Relaxed structures from a DFT study of one Hf atom on free-standing monolayer h-BN with a 21.8° tilt boundary of pentagons and heptagons, with B-B bonds

They can include metastable forms and reference structures, such as a clean host or a free molecule. Learned potentials proposed many of the starting structures, and made any amorphous part.

A slab (B48HfN48), relaxed in r2SCAN+rVV10:
97
Lattice="13.252 0 0 0 19.331 0 0 0 14" pbc="T T F"
Hf 12.95 0.232 4.947
B 12.364 2.05 6.003
N 0.493 2.017 6.447
N 11.719 18.917 6.384
B 1.449 0.861 6.464
N 9.535 1.142 6.498
B 10.296 19.208 6.507
N 2.88 1.172 6.557
N 11.369 2.878 6.575
B 8.122 0.814 6.744
B 9.975 2.497 6.693
N 9.431 18.093 6.79
B 1.396 18.521 6.841
B 3.673 0.01 6.853
B 12.242 17.665 6.926
B 8.057 18.484 6.911
N 7.116 1.788 7.02
B 3.356 2.428 6.976
B 0.986 3.287 6.989
N 2.81 18.195 6.957
N 5.123 -0.001 7.083
B 5.696 1.399 7.109
N 9.002 3.48 7.147
N 0.424 17.453 7.051
N 4.779 2.551 7.227
B 7.585 3.159 7.24
N 2.396 3.5 7.199
B 11.851 4.08 7.193
B 9.915 16.835 7.216
N 0.023 4.321 7.309
N 11.336 16.613 7.291
N 7.06 17.541 7.296
B 5.649 17.929 7.303
B 3.297 16.939 7.371
B 5.241 3.889 7.536
B 0.922 16.139 7.475
N 4.73 16.795 7.524
N 6.649 4.2 7.588
B 9.47 4.785 7.577
N 2.339 15.882 7.616
N 8.949 15.853 7.614
B 7.534 16.183 7.602
B 2.862 4.777 7.662
N 10.899 5.039 7.656
B 11.821 15.338 7.717
N 4.293 4.957 7.796
B 0.488 5.596 7.811
N 13.238 15.079 7.783
B 5.195 15.453 7.84
B 7.108 5.54 7.908
N 1.901 5.835 7.941
N 8.519 5.822 7.935
N 6.601 15.134 7.91
B 2.819 14.577 7.991
B 9.436 14.551 7.995
B 11.382 6.3 8.134
B 0.458 13.761 8.148
N 10.87 14.319 8.059
N 4.253 14.381 8.088
B 4.766 6.258 8.184
N 6.177 6.6 8.226
N 12.799 6.631 8.18
N 1.871 13.5 8.223
B 7.075 13.789 8.201
B 2.363 7.142 8.334
B 8.983 7.135 8.333
N 8.486 13.498 8.268
N 6.149 12.711 8.437
N 12.778 12.694 8.44
B 11.36 13.025 8.428
B 4.737 13.061 8.406
N 3.787 7.253 8.51
N 10.404 7.262 8.527
B 0.036 7.982 8.495
B 6.664 7.969 8.483
N 1.448 8.295 8.492
N 8.074 8.287 8.494
B 2.343 12.168 8.513
N 1.436 11.004 8.593
N 8.06 11.002 8.614
B 0.025 11.322 8.634
B 6.651 11.331 8.609
B 8.963 12.164 8.56
B 2.013 9.644 8.708
B 8.635 9.638 8.741
N 3.767 12.042 8.673
N 10.386 12.03 8.745
B 4.273 8.533 8.799
N 5.645 8.928 8.76
N 12.267 8.925 8.823
N 5.637 10.356 8.808
B 10.892 8.531 8.858
N 12.262 10.354 8.89
B 4.264 10.748 8.873
N 3.407 9.634 8.973
B 10.885 10.739 8.961
N 10.023 9.627 9.053
